Relaxed structures from a DFT study of TaN (P-6m2); WC-type structure, in tension along [0001]

They can include metastable forms, forms that only their symmetry keeps from distorting, and reference structures, such as a clean host or a free molecule. Many lattices were held, and may come from another functional.

The crystal (TaN), relaxed in r2SCAN with its tensile strain held at 1% and its other strains free:
{"group": "P-6m2", "cell": {"a": 2.931, "c": 2.913}, "sites": [["N", "1d", "1/3", "2/3", 0.5], ["Ta", "1a", 0, 0, 0]]}

The crystal (TaN), relaxed in r2SCAN with its tensile strain held at 2.5% and its other strains free:
{"group": "P-6m2", "cell": {"a": 2.924, "c": 2.957}, "sites": [["N", "1d", "1/3", "2/3", 0.5], ["Ta", "1a", 0, 0, 0]]}

The crystal (TaN), relaxed in r2SCAN with its tensile strain held at 5% and its other strains free:
{"group": "P-6m2", "cell": {"a": 2.914, "c": 3.029}, "sites": [["N", "1d", "1/3", "2/3", 0.5], ["Ta", "1a", 0, 0, 0]]}

The crystal (TaN), relaxed in r2SCAN with its tensile strain held at 7.5% and its other strains free:
{"group": "P-6m2", "cell": {"a": 2.905, "c": 3.101}, "sites": [["N", "1d", "1/3", "2/3", 0.5], ["Ta", "1a", 0, 0, 0]]}

The crystal (TaN), relaxed in r2SCAN with its tensile strain held at 10% and its other strains free:
{"group": "P-6m2", "cell": {"a": 2.899, "c": 3.173}, "sites": [["N", "1d", "1/3", "2/3", 0.5], ["Ta", "1a", 0, 0, 0]]}

The crystal (TaN), relaxed in r2SCAN with its tensile strain held at 12.5% and its other strains free:
{"group": "P-6m2", "cell": {"a": 2.893, "c": 3.245}, "sites": [["N", "1d", "1/3", "2/3", 0.5], ["Ta", "1a", 0, 0, 0]]}

The crystal (TaN), relaxed in r2SCAN with its tensile strain held at 15% and its other strains free:
{"group": "P-6m2", "cell": {"a": 2.889, "c": 3.317}, "sites": [["N", "1d", "1/3", "2/3", 0.5], ["Ta", "1a", 0, 0, 0]]}

The crystal (TaN), relaxed in r2SCAN with its tensile strain held at 17.5% and its other strains free:
{"group": "P-6m2", "cell": {"a": 2.886, "c": 3.389}, "sites": [["N", "1d", "1/3", "2/3", 0.5], ["Ta", "1a", 0, 0, 0]]}

The crystal (TaN), relaxed in r2SCAN with its tensile strain held at 20% and its other strains free:
{"group": "P-6m2", "cell": {"a": 2.884, "c": 3.462}, "sites": [["N", "1d", "1/3", "2/3", 0.5], ["Ta", "1a", 0, 0, 0]]}

The crystal (TaN), relaxed in r2SCAN with its tensile strain held at 22.5% and its other strains free:
{"group": "P-6m2", "cell": {"a": 2.882, "c": 3.534}, "sites": [["N", "1d", "1/3", "2/3", 0.5], ["Ta", "1a", 0, 0, 0]]}

The crystal (TaN), relaxed in r2SCAN with its tensile strain held at 25% and its other strains free:
{"group": "P-6m2", "cell": {"a": 2.882, "c": 3.606}, "sites": [["N", "1d", "1/3", "2/3", 0.5], ["Ta", "1a", 0, 0, 0]]}

The crystal (TaN), relaxed in r2SCAN with its tensile strain held at 27.5% and its other strains free:
{"group": "P-6m2", "cell": {"a": 2.882, "c": 3.678}, "sites": [["N", "1d", "1/3", "2/3", 0.5], ["Ta", "1a", 0, 0, 0]]}

The crystal (TaN), relaxed in r2SCAN with its tensile strain held at 30% and its other strains free:
{"group": "P-6m2", "cell": {"a": 2.883, "c": 3.75}, "sites": [["N", "1d", "1/3", "2/3", 0.5], ["Ta", "1a", 0, 0, 0]]}

The crystal (TaN), relaxed in r2SCAN with its tensile strain held at 35% and its other strains free:
{"group": "P-6m2", "cell": {"a": 2.882, "c": 3.894}, "sites": [["N", "1d", "1/3", "2/3", 0.5], ["Ta", "1a", 0, 0, 0]]}

The crystal (TaN), relaxed in r2SCAN with its tensile strain held at 37.5% and its other strains free:
{"group": "P-6m2", "cell": {"a": 2.876, "c": 3.966}, "sites": [["N", "1d", "1/3", "2/3", 0.5], ["Ta", "1a", 0, 0, 0]]}

The crystal (TaN), relaxed in r2SCAN with its tensile strain held at 32.5% and its other strains free:
{"group": "P-6m2", "cell": {"a": 2.882, "c": 3.822}, "sites": [["N", "1d", "1/3", "2/3", 0.5], ["Ta", "1a", 0, 0, 0]]}

The crystal (TaN), relaxed in PBEsol with its tensile strain held at 1% and its other strains free:
{"group": "P-6m2", "cell": {"a": 2.92, "c": 2.901}, "sites": [["N", "1d", "1/3", "2/3", 0.5], ["Ta", "1a", 0, 0, 0]]}

The crystal (TaN), relaxed in PBEsol with its tensile strain held at 2.5% and its other strains free:
{"group": "P-6m2", "cell": {"a": 2.912, "c": 2.944}, "sites": [["N", "1d", "1/3", "2/3", 0.5], ["Ta", "1a", 0, 0, 0]]}

The crystal (TaN), relaxed in PBEsol with its tensile strain held at 5% and its other strains free:
{"group": "P-6m2", "cell": {"a": 2.901, "c": 3.016}, "sites": [["N", "1d", "1/3", "2/3", 0.5], ["Ta", "1a", 0, 0, 0]]}

The crystal (TaN), relaxed in PBEsol with its tensile strain held at 7.5% and its other strains free:
{"group": "P-6m2", "cell": {"a": 2.892, "c": 3.087}, "sites": [["N", "1d", "1/3", "2/3", 0.5], ["Ta", "1a", 0, 0, 0]]}

The crystal (TaN), relaxed in PBEsol with its tensile strain held at 10% and its other strains free:
{"group": "P-6m2", "cell": {"a": 2.884, "c": 3.159}, "sites": [["N", "1d", "1/3", "2/3", 0.5], ["Ta", "1a", 0, 0, 0]]}

The crystal (TaN), relaxed in PBEsol with its tensile strain held at 12.5% and its other strains free:
{"group": "P-6m2", "cell": {"a": 2.877, "c": 3.231}, "sites": [["N", "1d", "1/3", "2/3", 0.5], ["Ta", "1a", 0, 0, 0]]}

The crystal (TaN), relaxed in PBEsol with its tensile strain held at 15% and its other strains free:
{"group": "P-6m2", "cell": {"a": 2.872, "c": 3.303}, "sites": [["N", "1d", "1/3", "2/3", 0.5], ["Ta", "1a", 0, 0, 0]]}

The crystal (TaN), relaxed in PBEsol with its tensile strain held at 17.5% and its other strains free:
{"group": "P-6m2", "cell": {"a": 2.868, "c": 3.375}, "sites": [["N", "1d", "1/3", "2/3", 0.5], ["Ta", "1a", 0, 0, 0]]}

The crystal (TaN), relaxed in PBEsol with its tensile strain held at 20% and its other strains free:
{"group": "P-6m2", "cell": {"a": 2.865, "c": 3.446}, "sites": [["N", "1d", "1/3", "2/3", 0.5], ["Ta", "1a", 0, 0, 0]]}

The crystal (TaN), relaxed in PBEsol with its tensile strain held at 22.5% and its other strains free:
{"group": "P-6m2", "cell": {"a": 2.864, "c": 3.518}, "sites": [["N", "1d", "1/3", "2/3", 0.5], ["Ta", "1a", 0, 0, 0]]}

The crystal (TaN), relaxed in PBEsol with its tensile strain held at 25% and its other strains free:
{"group": "P-6m2", "cell": {"a": 2.862, "c": 3.59}, "sites": [["N", "1d", "1/3", "2/3", 0.5], ["Ta", "1a", 0, 0, 0]]}

The crystal (TaN), relaxed in PBEsol with its tensile strain held at 27.5% and its other strains free:
{"group": "P-6m2", "cell": {"a": 2.861, "c": 3.662}, "sites": [["N", "1d", "1/3", "2/3", 0.5], ["Ta", "1a", 0, 0, 0]]}

The crystal (TaN), relaxed in PBEsol with its tensile strain held at 30% and its other strains free:
{"group": "P-6m2", "cell": {"a": 2.862, "c": 3.734}, "sites": [["N", "1d", "1/3", "2/3", 0.5], ["Ta", "1a", 0, 0, 0]]}

The crystal (TaN), relaxed in PBEsol with its tensile strain held at 35% and its other strains free:
{"group": "P-6m2", "cell": {"a": 2.857, "c": 3.877}, "sites": [["N", "1d", "1/3", "2/3", 0.5], ["Ta", "1a", 0, 0, 0]]}

The crystal (TaN), relaxed in PBEsol with its tensile strain held at 37.5% and its other strains free:
{"group": "P-6m2", "cell": {"a": 2.85, "c": 3.949}, "sites": [["N", "1d", "1/3", "2/3", 0.5], ["Ta", "1a", 0, 0, 0]]}

The crystal (TaN), relaxed in PBEsol with its tensile strain held at 32.5% and its other strains free:
{"group": "P-6m2", "cell": {"a": 2.859, "c": 3.805}, "sites": [["N", "1d", "1/3", "2/3", 0.5], ["Ta", "1a", 0, 0, 0]]}

The crystal (TaN), relaxed in RPBE with its tensile strain held at 1% and its other strains free:
{"group": "P-6m2", "cell": {"a": 2.959, "c": 2.942}, "sites": [["N", "1d", "1/3", "2/3", 0.5], ["Ta", "1a", 0, 0, 0]]}

The crystal (TaN), relaxed in RPBE with its tensile strain held at 2.5% and its other strains free:
{"group": "P-6m2", "cell": {"a": 2.952, "c": 2.986}, "sites": [["N", "1d", "1/3", "2/3", 0.5], ["Ta", "1a", 0, 0, 0]]}

The crystal (TaN), relaxed in RPBE with its tensile strain held at 5% and its other strains free:
{"group": "P-6m2", "cell": {"a": 2.942, "c": 3.058}, "sites": [["N", "1d", "1/3", "2/3", 0.5], ["Ta", "1a", 0, 0, 0]]}

The crystal (TaN), relaxed in RPBE with its tensile strain held at 7.5% and its other strains free:
{"group": "P-6m2", "cell": {"a": 2.934, "c": 3.131}, "sites": [["N", "1d", "1/3", "2/3", 0.5], ["Ta", "1a", 0, 0, 0]]}

The crystal (TaN), relaxed in RPBE with its tensile strain held at 10% and its other strains free:
{"group": "P-6m2", "cell": {"a": 2.927, "c": 3.204}, "sites": [["N", "1d", "1/3", "2/3", 0.5], ["Ta", "1a", 0, 0, 0]]}

The crystal (TaN), relaxed in RPBE with its tensile strain held at 12.5% and its other strains free:
{"group": "P-6m2", "cell": {"a": 2.922, "c": 3.277}, "sites": [["N", "1d", "1/3", "2/3", 0.5], ["Ta", "1a", 0, 0, 0]]}

The crystal (TaN), relaxed in RPBE with its tensile strain held at 15% and its other strains free:
{"group": "P-6m2", "cell": {"a": 2.919, "c": 3.35}, "sites": [["N", "1d", "1/3", "2/3", 0.5], ["Ta", "1a", 0, 0, 0]]}

The crystal (TaN), relaxed in RPBE with its tensile strain held at 17.5% and its other strains free:
{"group": "P-6m2", "cell": {"a": 2.916, "c": 3.422}, "sites": [["N", "1d", "1/3", "2/3", 0.5], ["Ta", "1a", 0, 0, 0]]}

The crystal (TaN), relaxed in RPBE with its tensile strain held at 20% and its other strains free:
{"group": "P-6m2", "cell": {"a": 2.914, "c": 3.495}, "sites": [["N", "1d", "1/3", "2/3", 0.5], ["Ta", "1a", 0, 0, 0]]}

The crystal (TaN), relaxed in RPBE with its tensile strain held at 22.5% and its other strains free:
{"group": "P-6m2", "cell": {"a": 2.913, "c": 3.568}, "sites": [["N", "1d", "1/3", "2/3", 0.5], ["Ta", "1a", 0, 0, 0]]}

The crystal (TaN), relaxed in RPBE with its tensile strain held at 25% and its other strains free:
{"group": "P-6m2", "cell": {"a": 2.913, "c": 3.641}, "sites": [["N", "1d", "1/3", "2/3", 0.5], ["Ta", "1a", 0, 0, 0]]}

The crystal (TaN), relaxed in RPBE with its tensile strain held at 27.5% and its other strains free:
{"group": "P-6m2", "cell": {"a": 2.914, "c": 3.714}, "sites": [["N", "1d", "1/3", "2/3", 0.5], ["Ta", "1a", 0, 0, 0]]}

The crystal (TaN), relaxed in RPBE with its tensile strain held at 32.5% and its other strains free:
{"group": "P-6m2", "cell": {"a": 2.916, "c": 3.859}, "sites": [["N", "1d", "1/3", "2/3", 0.5], ["Ta", "1a", 0, 0, 0]]}

The crystal (TaN), relaxed in RPBE with its tensile strain held at 35% and its other strains free:
{"group": "P-6m2", "cell": {"a": 2.914, "c": 3.932}, "sites": [["N", "1d", "1/3", "2/3", 0.5], ["Ta", "1a", 0, 0, 0]]}

The crystal (TaN), relaxed in RPBE with its tensile strain held at 37.5% and its other strains free:
{"group": "P-6m2", "cell": {"a": 2.908, "c": 4.005}, "sites": [["N", "1d", "1/3", "2/3", 0.5], ["Ta", "1a", 0, 0, 0]]}

The crystal (TaN), relaxed in RPBE with its tensile strain held at 30% and its other strains free:
{"group": "P-6m2", "cell": {"a": 2.915, "c": 3.787}, "sites": [["N", "1d", "1/3", "2/3", 0.5], ["Ta", "1a", 0, 0, 0]]}
